Relaxed surfaces of Ga7P7Cl3H3 (C2/m)

Miller indices refer to the conventional cell with roughly a = 16.8 Å, b = 3.9 Å, c = 25.2 Å, beta = 101.3°. A slab's termination, or an adsorbate's site, needn't be the most stable one. Unless it was free, the lattice is the bulk crystal's, which may come from another functional.

A (001) slab (6 Cl, 14 Ga, 6 H and 14 P atoms), relaxed in r2SCAN+rVV10:
40
Lattice="3.8661 0 0 -1.933 8.3815 0 0 0 37.3598" pbc="T T F"
Cl 1.933 0.144 6.921
Cl 1.933 5.305 8.256
H 0 3.256 8.413
Ga 1.933 0.907 8.915
P 0 2.184 9.33
Ga 1.933 6.23 10.212
P 0 7.541 10.516
Ga 0 3.16 11.453
P 1.933 4.465 11.795
Ga 1.933 0.046 12.674
P 0 1.367 13.007
Ga 1.933 5.361 13.946
P 0 6.67 14.275
Ga 0 2.241 15.165
P 1.933 3.543 15.46
Ga 0 7.522 16.443
P 0 0.452 16.695
H 1.933 4.033 16.784
Cl 0 5.891 17.939
H 0 1.045 17.976
Cl 1.933 2.49 19.421
H 1.933 7.336 19.384
H 0 4.349 20.576
P 1.933 7.929 20.665
Ga 1.933 0.859 20.916
P 0 4.839 21.9
Ga 1.933 6.14 22.195
P 1.933 1.712 23.084
Ga 0 3.02 23.414
P 1.933 7.014 24.353
Ga 0 8.336 24.686
P 0 3.917 25.564
Ga 1.933 5.221 25.907
P 1.933 0.841 26.844
Ga 0 2.151 27.148
P 1.933 6.198 28.03
Ga 0 7.475 28.445
H 1.933 5.125 28.947
Cl 0 3.077 29.103
Cl 0 8.238 30.438

A (001) slab (6 Cl, 14 Ga, 6 H and 14 P atoms), relaxed in r2SCAN+rVV10:
40
Lattice="3.8661 0 0 -1.933 8.3815 0 0 0 37.1512" pbc="T T F"
H 1.933 2.452 6.93
Cl 0 5.906 7.015
P 1.933 2.977 8.243
H 1.933 7.732 8.176
Ga 0 4.302 8.497
P 1.933 8.249 9.49
Ga 1.933 1.174 9.765
P 0 5.127 10.677
Ga 1.933 6.433 11.012
P 1.933 2.048 11.925
Ga 0 3.367 12.27
P 1.933 7.33 13.161
Ga 1.933 0.259 13.485
P 0 4.246 14.431
Ga 1.933 5.559 14.746
P 1.933 1.219 15.617
Ga 0 2.491 16.026
H 1.933 0.127 16.51
Cl 1.933 6.485 16.7
Cl 0 3.372 17.985
Cl 1.933 0.033 19.166
Cl 1.933 5.301 20.452
H 0 3.277 20.642
Ga 1.933 0.914 21.125
P 0 2.186 21.534
Ga 1.933 6.227 22.405
P 0 7.541 22.721
Ga 0 3.146 23.667
P 1.933 4.456 23.99
Ga 1.933 0.038 24.881
P 0 1.357 25.226
Ga 1.933 5.353 26.139
P 0 6.659 26.474
Ga 0 2.23 27.386
P 1.933 3.537 27.661
Ga 0 7.484 28.654
P 0 0.428 28.908
H 1.933 4.054 28.975
Cl 0 5.88 30.136
H 0 0.953 30.221

A (001) slab (12 Cl, 28 Ga, 12 H and 28 P atoms), relaxed in r2SCAN+rVV10 with the first 44 atoms held:
80
Lattice="3.8661 0 0 -1.933 8.3815 0 0 0 61.9637" pbc="T T F"
Cl 0 5.891 17.94
H 0 1.05 17.983
Cl 1.933 2.49 19.42
H 1.933 7.331 19.376
H 0 4.338 20.572
P 1.933 7.924 20.657
Ga 1.933 0.855 20.911
P 0 4.832 21.894
Ga 1.933 6.134 22.185
P 1.933 1.706 23.079
Ga 0 3.015 23.411
P 1.933 7.007 24.343
Ga 0 8.328 24.678
P 0 3.907 25.565
Ga 1.933 5.216 25.897
P 1.933 0.825 26.839
Ga 0 2.138 27.154
P 1.933 6.176 28.029
Ga 0 7.45 28.434
H 1.933 5.087 28.923
Cl 0 3.068 29.106
Cl 0 8.339 30.39
Cl 1.933 5.019 31.574
Cl 0 1.909 32.858
H 0 8.272 33.04
Ga 1.933 5.908 33.53
P 0 7.182 33.935
Ga 0 2.838 34.81
P 1.933 4.152 35.125
Ga 0 8.142 36.067
P 0 1.07 36.398
Ga 1.933 5.03 37.285
P 0 6.351 37.621
Ga 0 1.962 38.552
P 1.933 3.27 38.884
Ga 0 7.224 39.779
P 0 0.145 40.069
Ga 1.933 4.122 41.053
P 0 5.434 41.307
H 0 0.639 41.392
Cl 1.933 2.486 42.544
H 0 6.027 42.587
H 0 3.927 43.98
Cl 1.933 7.467 44.024
Cl 1.933 0.15 6.927
Cl 1.933 5.308 8.263
H 0 3.262 8.42
Ga 1.933 0.912 8.92
P 0 2.189 9.336
Ga 1.933 6.234 10.218
P 0 7.545 10.521
Ga 0 3.165 11.459
P 1.933 4.469 11.802
Ga 1.933 0.05 12.679
P 0 1.371 13.012
Ga 1.933 5.365 13.953
P 0 6.674 14.281
Ga 0 2.244 15.171
P 1.933 3.546 15.466
Ga 0 7.527 16.449
P 0 0.457 16.703
H 1.933 4.035 16.79
H 1.933 0.942 45.174
P 0 4.52 45.261
Ga 1.933 5.832 45.515
P 1.933 1.431 46.498
Ga 0 2.733 46.793
P 1.933 6.684 47.683
Ga 0 7.993 48.011
P 0 3.605 48.951
Ga 1.933 4.927 49.285
P 1.933 0.508 50.162
Ga 0 1.812 50.504
P 1.933 5.813 51.443
Ga 0 7.124 51.745
P 0 2.788 52.628
Ga 1.933 4.064 53.043
H 0 1.715 53.544
Cl 0 8.05 53.701
Cl 1.933 4.827 55.037
